Relaxed point defects in Sn2TiO6 (Cmm2)

Each is one defect in a periodic cell, named by the atoms that it adds and removes. Nearby atoms may have rearranged, and its site needn't be the most stable one. Unless it was free, the lattice is the bulk crystal's, which may come from another functional.

One O vacancy (O71Sn24Ti12, charge +2), loosely relaxed in r2SCAN:
107
Lattice="3.3503 -9.9544 3.1298 6.7006 0 9.3895 -6.7006 0 9.3895" pbc="T T T"
O 0.089 -2.057 3.111
O 1.273 -6.609 4.678
Sn 3.349 -6.57 4.682
Sn 0.117 -3.364 4.687
O 2.297 -3.32 4.68
O -1.298 -0.011 4.685
O 1.322 -0.013 4.683
Sn 3.35 -0.019 4.692
Sn 3.359 -9.938 6.248
O 3.349 -7.883 6.247
O 3.385 -5.21 6.241
O 0.065 -4.673 6.255
O 0.076 -2.059 6.257
O 3.373 -1.38 6.254
O -3.319 -1.349 6.251
Ti 0.01 -6.654 6.416
Ti 3.167 -3.296 6.544
Sn 0.012 -9.95 7.821
O -1.251 -6.605 7.797
O 1.273 -6.609 7.824
Sn 3.366 -6.576 7.818
O 5.45 -6.627 7.802
Sn -0.061 -3.37 7.828
O -2.116 -3.319 7.821
O 4.532 -3.32 7.811
O -5.389 -0.042 7.803
O -1.305 -0.012 7.812
O 1.324 -0.023 7.821
Sn 3.363 0.001 7.828
O 5.396 -0.001 7.811
O 2.015 -3.324 7.941
Ti -3.31 -3.301 9.319
Sn 3.36 -9.946 9.38
O -0.006 -8.608 9.382
O 6.695 -8.623 9.385
O 3.367 -7.896 9.38
O -3.357 -5.25 9.362
O 3.36 -5.245 9.392
O -0.06 -4.685 9.396
O 6.662 -4.689 9.363
O -0.067 -2.058 9.394
O 6.66 -2.058 9.359
O -3.362 -1.354 9.368
O 3.353 -1.351 9.395
Sn 0.005 -0.003 9.382
Ti 0.015 -6.65 9.542
Ti 6.71 -6.663 9.542
Ti 3.256 -3.297 9.572
Sn 0.005 -9.949 10.942
Sn -3.328 -6.586 10.936
Sn 3.359 -6.588 10.949
O 7.982 -6.618 10.922
Sn 6.633 -3.371 10.926
O -4.682 -3.326 10.856
O -2.184 -3.318 10.908
O -5.377 -0.01 10.94
Sn -3.34 -0.012 10.945
O -1.309 -0.007 10.946
O 5.397 -0.016 10.948
O -1.246 -6.629 10.952
O 1.263 -6.604 10.951
O 5.46 -6.612 10.954
Sn -0.067 -3.369 10.962
O 2.042 -3.315 10.962
O 4.584 -3.317 10.984
O 1.31 -0.053 10.96
Ti -3.592 -3.299 12.296
Sn -3.345 -9.95 12.509
O 0.01 -8.62 12.513
O 6.708 -8.612 12.521
O -3.346 -7.891 12.505
O 3.363 -7.906 12.51
O -3.294 -5.213 12.506
O 3.369 -5.248 12.513
O -0.091 -4.67 12.549
O 6.778 -4.674 12.504
O -3.311 -1.386 12.512
O 3.379 -1.349 12.519
Sn -0.009 -0.003 12.515
Ti 3.531 -3.296 12.623
O -0.13 -2.083 12.567
Ti -0.009 -6.681 12.668
Ti 6.707 -6.657 12.671
Sn 6.704 -9.951 14.086
O -1.262 -6.656 14.071
O 1.263 -6.598 14.06
Sn 3.364 -6.59 14.073
O 5.458 -6.61 14.07
Sn 0.251 -3.391 14.07
O 2.219 -3.306 14.095
O 4.697 -3.319 14.06
O 1.314 -0.072 14.073
O 0 -8.632 15.641
O 6.702 -8.61 15.648
O 3.37 -7.909 15.63
O 3.375 -5.25 15.632
O -0.078 -4.676 15.595
O -0.117 -2.084 15.578
Sn -0.004 0 15.633
Ti 3.332 -3.298 15.708
Ti -0.009 -6.687 15.788
O 2.07 -3.316 17.135
O 2.031 -9.922 17.207
O 1.262 -6.615 17.175
Sn 3.352 -6.595 17.193
Sn -0.082 -3.375 17.188
O 3.382 -7.904 18.759

One O vacancy (O71Sn24Ti12, charge +1, atomic moments summing to 0.7 μB), loosely relaxed in r2SCAN:
107
Lattice="3.3503 -9.9544 3.1298 6.7006 0 9.3895 -6.7006 0 9.3895" pbc="T T T"
O 0.002 -2.066 3.115
Sn 0.002 -0.031 3.114
Sn 3.352 -6.66 4.656
O 1.272 -6.642 4.676
Sn -0.003 -3.377 4.686
O 2.11 -3.278 4.732
O 1.313 -0.041 4.702
O 3.366 -7.938 6.246
O 3.349 -5.338 6.248
O 0.012 -4.701 6.246
O -0.039 -2.06 6.24
O -3.347 -1.341 6.249
Ti 3.346 -3.513 6.335
Sn -0.023 -0.022 6.251
Ti 0.001 -6.66 6.413
O 2.1 -3.274 7.735
O 4.599 -3.273 7.735
O 2.04 -9.943 7.806
Sn 3.352 -6.657 7.836
O -1.256 -6.628 7.811
O 1.271 -6.647 7.807
O 5.435 -6.637 7.806
Sn 0.007 -3.368 7.809
O -2.096 -3.327 7.818
O 1.316 -0.053 7.796
O -5.388 -0.005 7.811
O -1.314 -0.004 7.821
O 5.385 -0.044 7.786
O 3.351 -5.264 9.347
O -0.002 -8.611 9.382
O 6.696 -8.594 9.382
O 3.361 -7.929 9.408
O -3.352 -5.248 9.37
O 0.01 -4.692 9.369
O 6.691 -4.68 9.359
O -0.008 -2.054 9.375
O 6.706 -2.059 9.374
O -3.354 -1.342 9.381
O 3.355 -1.335 9.369
Sn 0.001 -0.003 9.377
Ti -0.004 -6.653 9.539
Ti 6.701 -6.612 9.541
Ti -3.346 -3.292 9.512
Ti 3.355 -3.294 9.517
Sn 0 -9.952 10.944
Sn 6.702 -9.924 10.946
Sn -3.351 -6.565 10.936
O -1.264 -6.619 10.936
O 1.258 -6.623 10.943
Sn 3.348 -6.57 10.945
O 5.443 -6.614 10.941
O 7.962 -6.613 10.934
Sn 0.005 -3.372 10.937
Sn 6.7 -3.374 10.94
O 2.097 -3.323 10.92
O 4.612 -3.329 10.913
O -5.391 -0.004 10.936
O 1.313 -0.005 10.939
O 5.391 0 10.936
O -4.603 -3.324 10.957
O -2.103 -3.322 10.958
Sn 3.352 -0.003 10.95
O -0.005 -8.61 12.507
O 6.701 -8.614 12.506
O -3.362 -7.928 12.464
O 3.363 -7.906 12.499
O -3.351 -5.257 12.534
O 3.349 -5.258 12.508
O -0.019 -4.686 12.51
O 6.719 -4.693 12.509
O -0.008 -2.05 12.498
O -3.355 -1.334 12.519
O 3.356 -1.342 12.511
Sn -0.003 -0.002 12.502
Ti -3.352 -3.287 12.618
Ti 0.001 -6.651 12.663
Ti 6.699 -6.648 12.674
Ti 3.347 -3.298 12.667
O 2.035 -9.951 14.071
Sn -0.001 -9.948 14.07
O -1.27 -6.638 14.062
O 1.253 -6.626 14.069
Sn 3.349 -6.59 14.071
O 5.446 -6.627 14.069
Sn -0.004 -3.356 14.069
O -2.118 -3.274 14.119
O 2.089 -3.323 14.063
O 4.607 -3.33 14.063
O -1.318 -0.027 14.083
O -0.006 -8.609 15.637
O 6.699 -8.615 15.638
O 3.341 -7.907 15.636
O 3.352 -5.26 15.631
O -0.017 -4.689 15.627
O 0.029 -2.035 15.621
Ti 0.001 -6.637 15.793
Ti 3.349 -3.3 15.792
Sn 6.702 -9.953 17.207
Sn -0.002 -9.907 17.204
O 4.664 -9.945 17.19
O 1.254 -6.623 17.194
Sn 3.35 -6.581 17.197
Sn -0.01 -3.349 17.182
O 2.088 -3.323 17.198
Sn 3.369 -9.938 18.758
O 3.342 -7.893 18.763
Sn -0.004 -0.022 18.758

One O vacancy (O71Sn24Ti12), loosely relaxed in r2SCAN:
107
Lattice="3.3503 -9.9544 3.1298 6.7006 0 9.3895 -6.7006 0 9.3895" pbc="T T T"
O 0.065 -2.054 3.112
O 1.272 -6.617 4.679
Sn 3.351 -6.575 4.681
Sn 0.042 -3.366 4.686
O 2.226 -3.326 4.679
O -1.295 -0.012 4.683
O 1.321 -0.008 4.687
Sn 3.364 -9.949 6.248
O 3.358 -7.897 6.244
O 3.372 -5.238 6.247
O 3.367 -1.358 6.248
O 0.048 -4.679 6.258
O 0.061 -2.059 6.259
O -3.33 -1.336 6.255
Sn 0.01 -0.002 6.251
Ti 0.024 -6.65 6.417
Ti 3.203 -3.296 6.473
Sn 0.014 -9.948 7.824
O -1.239 -6.616 7.809
O 1.285 -6.617 7.81
Sn 3.378 -6.587 7.816
O 5.454 -6.645 7.829
Sn -0.03 -3.372 7.842
O -2.078 -3.322 7.832
O 4.573 -3.321 7.813
O -5.378 -0.017 7.809
O -1.293 -0.02 7.817
O 1.329 -0.013 7.817
O 2.052 -3.322 7.884
Ti -3.246 -3.299 9.296
O 0.031 -8.606 9.384
O 6.708 -8.619 9.385
O 3.358 -7.905 9.385
O -3.341 -5.266 9.369
O 3.367 -5.261 9.384
O -0.001 -4.687 9.411
O 6.698 -4.687 9.356
O -0.005 -2.057 9.409
O 6.697 -2.056 9.355
O -3.34 -1.34 9.382
O 3.369 -1.341 9.387
Sn -6.686 -0.002 9.375
Sn 0.015 -0.009 9.386
Ti 6.713 -6.647 9.521
Ti 3.394 -3.3 9.538
Ti 0.008 -6.645 9.554
Sn 0.013 -9.945 10.949
O 8.752 -9.944 10.945
Sn -3.338 -6.596 10.932
O -1.255 -6.646 10.929
O 5.459 -6.614 10.947
O 7.974 -6.623 10.931
Sn 6.665 -3.37 10.923
O -4.646 -3.326 10.9
O -2.132 -3.326 10.919
O 4.621 -3.322 10.947
O -5.376 -0.01 10.941
O 5.405 -0.012 10.944
Sn 6.721 -9.951 10.951
O 1.271 -6.612 10.957
Sn 3.364 -6.585 10.953
Sn 0.02 -3.368 10.998
O 2.115 -3.323 10.958
O 1.328 -0.021 10.951
Ti -3.539 -3.298 12.35
O 0.004 -8.609 12.508
O 6.713 -8.611 12.517
O -3.343 -7.901 12.508
O 3.374 -7.913 12.506
O 3.358 -5.264 12.519
O -3.321 -5.245 12.5
O -0.049 -4.697 12.544
O 6.753 -4.681 12.504
O -3.324 -1.362 12.508
O 3.366 -1.337 12.517
Sn 0.013 -0.034 12.517
O -0.034 -2.074 12.556
Ti 6.705 -6.651 12.661
Ti 0.018 -6.614 12.68
Ti 3.324 -3.3 12.652
Sn 6.715 -9.95 14.084
Sn 0.019 -9.935 14.077
O 2.054 -9.944 14.076
O 1.271 -6.651 14.084
O -1.263 -6.613 14.075
Sn 3.363 -6.601 14.079
O 5.458 -6.619 14.066
Sn -0.843 -3.371 14.08
O 2.182 -3.312 14.094
O 4.654 -3.319 14.065
O -1.312 -0.014 14.074
O -0.006 -8.618 15.645
O 6.725 -8.607 15.645
O 3.373 -7.924 15.638
O 3.372 -5.27 15.637
O -0.045 -4.703 15.614
Ti 3.252 -3.303 15.591
O -0.032 -2.071 15.595
Sn 0.012 -0.032 15.631
Ti 0.012 -6.617 15.787
Sn 0.004 -9.951 17.201
O 4.679 -9.935 17.205
O 1.27 -6.619 17.199
Sn 3.364 -6.603 17.199
Sn 0.018 -3.367 17.156
O 2.114 -3.324 17.181
O 3.36 -7.921 18.762
